Relaxed structures from a DFT study of the recoil ejection of H from the surface of initially bare Mo(110), then modified (added H: 4.8 per nm²)

They can include metastable forms, forms that only their symmetry keeps from distorting, and reference structures, such as a clean host or a free molecule. Many lattices were held, and may come from another functional. Learned potentials proposed many of the starting structures, and made any amorphous part.

A slab (4 H and 60 Mo atoms), relaxed in r2SCAN with the first 24 atoms held:
64
Lattice="10.4275 0 0 -3.7918 8.0437 0 0 0 24" pbc="T T F"
Mo 1.422 0.67 2
Mo 6.636 0.67 2
Mo -0.948 2.011 2
Mo 4.266 2.011 2
Mo 1.896 3.352 2
Mo 7.11 3.352 2
Mo -0.474 4.692 2
Mo 4.74 4.692 2
Mo -2.844 6.033 2
Mo 2.37 6.033 2
Mo 0 7.373 2
Mo 5.214 7.373 2
Mo 0 0 4.223
Mo 5.214 0 4.223
Mo 2.844 1.341 4.223
Mo 8.058 1.341 4.223
Mo 0.474 2.681 4.223
Mo 5.688 2.681 4.223
Mo -1.896 4.022 4.223
Mo 3.318 4.022 4.223
Mo 0.948 5.363 4.223
Mo 6.162 5.363 4.223
Mo -1.422 6.703 4.223
Mo 3.792 6.703 4.223
Mo 1.423 0.671 6.45
Mo 6.635 0.669 6.446
Mo -0.95 2.013 6.445
Mo 4.267 2.011 6.449
Mo 1.894 3.352 6.445
Mo 7.109 3.351 6.448
Mo 4.74 4.693 6.445
Mo -2.843 6.034 6.446
Mo -0.001 7.373 6.448
Mo 5.217 7.373 6.448
Mo -0.472 4.693 6.452
Mo 2.369 6.033 6.452
Mo 5.216 0 8.7
Mo 2.842 1.345 8.682
Mo 8.053 1.334 8.691
Mo 0.473 2.678 8.694
Mo 5.691 2.677 8.67
Mo 3.321 4.02 8.694
Mo 8.528 4.014 8.683
Mo 0.954 5.353 8.679
Mo 6.168 5.36 8.691
Mo -1.424 6.703 8.7
Mo 3.8 6.702 8.684
Mo -3.789 8.038 8.669
Mo 1.426 0.64 10.839
Mo 6.617 0.707 10.814
Mo -0.935 1.989 10.791
Mo 4.292 1.988 10.838
Mo 1.904 3.338 10.825
Mo 7.127 3.332 10.818
Mo 4.743 4.667 10.79
Mo -2.857 6.068 10.814
Mo -0.004 7.375 10.807
Mo 5.226 7.351 10.817
Mo -0.434 4.669 10.855
Mo 2.369 5.985 10.853
H 2.58 1.896 11.93
H -2.151 4.591 11.894
H 3.514 7.261 11.893
H 0.666 5.959 11.954
